Relaxed structures from a DFT study of cleavage through a sheet of interstitial H in the (110) plane of Mo (Im-3m); 3.56 H per nm² or 1 per 4 primitive cells of the plane, neutral cell, cut between atomic planes 2.23 Å apart

They can include metastable forms, forms that only their symmetry keeps from distorting, and reference structures, such as a clean host or a free molecule. Many lattices were held, and may come from another functional. Learned potentials proposed many of the starting structures, and made any amorphous part.

A slab (28 Mo atoms), relaxed in r2SCAN with the first 4 atoms held:
28
Lattice="5.4584 0 0 -1.8195 5.1462 0 0 0 25.9" pbc="T T F"
Mo 0 0 12.935
Mo 2.729 0 12.935
Mo -0.91 2.573 12.935
Mo 1.82 2.573 12.935
Mo 0.91 1.287 6.336
Mo 3.639 1.287 6.336
Mo 0 3.86 6.336
Mo 2.729 3.86 6.336
Mo 0 0 8.453
Mo 2.729 0 8.453
Mo -0.91 2.573 8.453
Mo 1.82 2.573 8.453
Mo 0.91 1.287 10.697
Mo 3.639 1.287 10.697
Mo 0 3.86 10.697
Mo 2.729 3.86 10.697
Mo 0.91 1.287 15.173
Mo 3.639 1.287 15.173
Mo 0 3.86 15.173
Mo 2.729 3.86 15.173
Mo 0 0 17.417
Mo 2.729 0 17.417
Mo -0.91 2.573 17.417
Mo 1.82 2.573 17.417
Mo 0.91 1.287 19.535
Mo 3.639 1.287 19.535
Mo 0 3.86 19.535
Mo 2.729 3.86 19.535

A slab (1 H and 28 Mo atoms), relaxed in r2SCAN with the first 4 atoms held:
29
Lattice="5.4584 0 0 -1.8195 5.1462 0 0 0 25.9" pbc="T T F"
Mo 1.819 2.572 12.935
Mo 4.548 2.572 12.935
Mo 0.909 5.146 12.935
Mo 3.638 5.146 12.935
Mo 0.907 1.287 6.336
Mo 3.638 1.287 6.339
Mo -0.002 3.859 6.339
Mo 2.728 3.859 6.334
Mo 2.728 0 8.452
Mo 5.457 0 8.456
Mo 1.818 2.573 8.456
Mo 4.547 2.573 8.452
Mo 0.909 1.286 10.696
Mo 3.638 1.286 10.7
Mo -0.001 3.859 10.7
Mo 2.728 3.86 10.697
Mo 0.91 1.285 15.171
Mo 3.638 1.285 15.174
Mo 0 3.86 15.174
Mo 2.73 3.858 15.17
Mo -0.909 2.571 17.414
Mo 1.823 2.572 17.423
Mo -1.818 5.142 17.423
Mo 0.917 5.14 17.399
Mo 0.927 1.274 19.529
Mo 3.653 1.263 19.568
Mo 0.025 3.853 19.568
Mo 2.711 3.872 19.563
H 4.038 2.933 20.628

A periodic cell of the crystal with a sheet of the guest (1 H and 28 Mo atoms), relaxed in r2SCAN with its height free:
29
Lattice="5.4584 0 0 -1.8195 5.1462 0 -0.9097 -1.2866 15.6697" pbc="T T T"
H 2.263 0.326 0.517
Mo 0.847 1.325 1.133
Mo 3.67 1.324 1.134
Mo -0.026 3.814 1.134
Mo 2.723 3.859 1.11
Mo -0.009 -0.001 3.363
Mo 2.714 0.005 3.371
Mo -0.927 2.581 3.375
Mo 1.814 2.577 3.363
Mo 0.896 1.294 5.593
Mo 3.63 1.291 5.593
Mo -0.011 3.863 5.593
Mo 2.716 3.866 5.594
Mo -0.01 0.004 7.821
Mo 2.717 0.005 7.821
Mo -0.921 2.577 7.821
Mo 1.809 2.578 7.82
Mo 0.901 1.292 10.052
Mo 3.63 1.292 10.051
Mo -0.008 3.865 10.051
Mo 2.719 3.865 10.051
Mo -0.009 0.005 12.281
Mo 2.723 0.008 12.275
Mo -0.922 2.574 12.275
Mo 1.812 2.577 12.277
Mo 0.901 1.3 14.519
Mo 3.627 1.294 14.512
Mo 0.009 3.852 14.457
Mo 2.712 3.864 14.52
